Relaxed structures: Fm-3m Mg2Si(110) on F-43m HoAuSn(110)

1 cell of Mg2Si(110) on 1 of HoAuSn(110), with [1-10] along [1-10]; the film is strained by +5.0% and +5.0% in the plane and −1.9% along its normal. The learned potential PET-MAD placed the film on the substrate, for up to three pairs of terminations. DFT then relaxed up to 6 Å on each side of the interface, with the rest of the substrate held and the rest of the film rigid, and the same atoms of each slab alone.

The interface (10 Au, 10 Ho, 20 Mg, 10 Si and 10 Sn atoms), relaxed in r2SCAN+rVV10:
60
Lattice="4.6936 0 0 0 6.6378 0 0 0 57.6" pbc="T T F"
Sn 2.345 6.595 7.147
Au 4.693 1.532 7.33
Ho 2.344 3.34 7.354
Ho 0 0.022 9.674
Sn 0 3.345 9.681
Au 2.348 5.004 9.705
Sn 2.347 0 12.067
Au 0 1.659 12.067
Ho 2.347 3.319 12.067
Ho 0 0 14.414
Sn 0 3.319 14.414
Au 2.347 4.978 14.414
Sn 2.347 0 16.761
Au 0 1.659 16.761
Ho 2.347 3.319 16.761
Ho 0 0 19.107
Sn 0 3.319 19.107
Au 2.347 4.978 19.107
Sn 2.347 0 21.454
Au 0 1.659 21.454
Ho 2.347 3.319 21.454
Ho 0 0 23.801
Sn 0 3.319 23.801
Au 2.347 4.978 23.801
Au 0.001 1.659 26.143
Ho 2.348 3.307 26.153
Sn 2.348 6.616 26.15
Sn 0.002 3.37 28.473
Ho 0.003 6.635 28.459
Au 2.349 5.036 28.568
Mg 2.35 3.442 30.727
Mg 2.35 0.078 30.784
Si 0.004 1.765 30.771
Mg 0.004 0.012 33
Mg 0.004 3.398 32.954
Si 2.351 5.05 32.997
Mg 2.351 0.072 35.179
Si 0.004 1.719 35.158
Mg 2.352 3.376 35.173
Mg 0.004 0.047 37.373
Mg 0.005 3.391 37.373
Si 2.351 5.037 37.373
Mg 2.352 0.072 39.564
Si 0.004 1.719 39.565
Mg 2.351 3.366 39.565
Mg 0.004 0.047 41.756
Mg 0.005 3.391 41.755
Si 2.351 5.037 41.756
Mg 2.352 0.072 43.947
Si 0.004 1.719 43.947
Mg 2.351 3.366 43.947
Mg 0.004 0.047 46.139
Mg 0.005 3.391 46.138
Si 2.351 5.037 46.139
Mg 2.353 0.056 48.333
Mg 2.352 3.383 48.333
Si 0.005 1.718 48.384
Mg 0.005 3.573 50.373
Mg 0.006 6.491 50.367
Si 2.353 5.038 50.49

The slab of F-43m HoAuSn(110) alone (10 Au, 10 Ho and 10 Sn atoms), relaxed in r2SCAN+rVV10:
30
Lattice="4.6936 0 0 0 6.6378 0 0 0 34.56" pbc="T T F"
Sn 2.345 6.595 6.5
Au 4.693 1.532 6.684
Ho 2.344 3.34 6.707
Ho 0 0.022 9.027
Sn 0 3.345 9.034
Au 2.348 5.004 9.059
Sn 2.347 0 11.42
Au 0 1.659 11.42
Ho 2.347 3.319 11.42
Ho 0 0 13.767
Sn 0 3.319 13.767
Au 2.347 4.978 13.767
Sn 2.347 0 16.114
Au 0 1.659 16.114
Ho 2.347 3.319 16.114
Ho 0 0 18.461
Sn 0 3.319 18.461
Au 2.347 4.978 18.461
Sn 2.347 0 20.808
Au 0 1.659 20.808
Ho 2.347 3.319 20.808
Ho 0 0 23.154
Sn 0 3.319 23.154
Au 2.347 4.978 23.154
Sn 2.347 0.028 25.513
Au 0 1.646 25.494
Ho 2.347 3.317 25.508
Au 2.346 4.897 27.732
Ho 0 6.623 27.805
Sn 0 3.253 28.031

The strained slab of Fm-3m Mg2Si(110) alone (20 Mg and 10 Si atoms), relaxed in r2SCAN+rVV10:
30
Lattice="4.6936 0 0 0 6.6378 0 0 0 33.6" pbc="T T F"
Si 0.008 1.695 6.985
Mg 2.354 0.228 7.108
Mg 2.354 3.146 7.115
Mg 0.008 0.043 9.146
Mg 0.01 3.349 9.148
Si 2.353 5.011 9.095
Mg 2.353 0.065 11.326
Mg 2.354 3.318 11.327
Si 0.007 1.693 11.358
Mg 0.005 0.021 13.499
Mg 0.006 3.365 13.498
Si 2.352 5.011 13.499
Mg 2.353 0.046 15.689
Si 0.005 1.692 15.69
Mg 2.352 3.34 15.69
Mg 0.005 0.021 17.881
Mg 0.006 3.365 17.881
Si 2.352 5.011 17.881
Mg 2.353 0.046 20.072
Si 0.005 1.692 20.073
Mg 2.352 3.34 20.073
Mg 0.005 0.021 22.264
Mg 0.006 3.365 22.263
Si 2.352 5.011 22.264
Mg 2.354 0.03 24.459
Si 0.006 1.692 24.509
Mg 2.353 3.357 24.459
Mg 0.006 3.547 26.498
Mg 0.007 6.465 26.492
Si 2.354 5.012 26.615
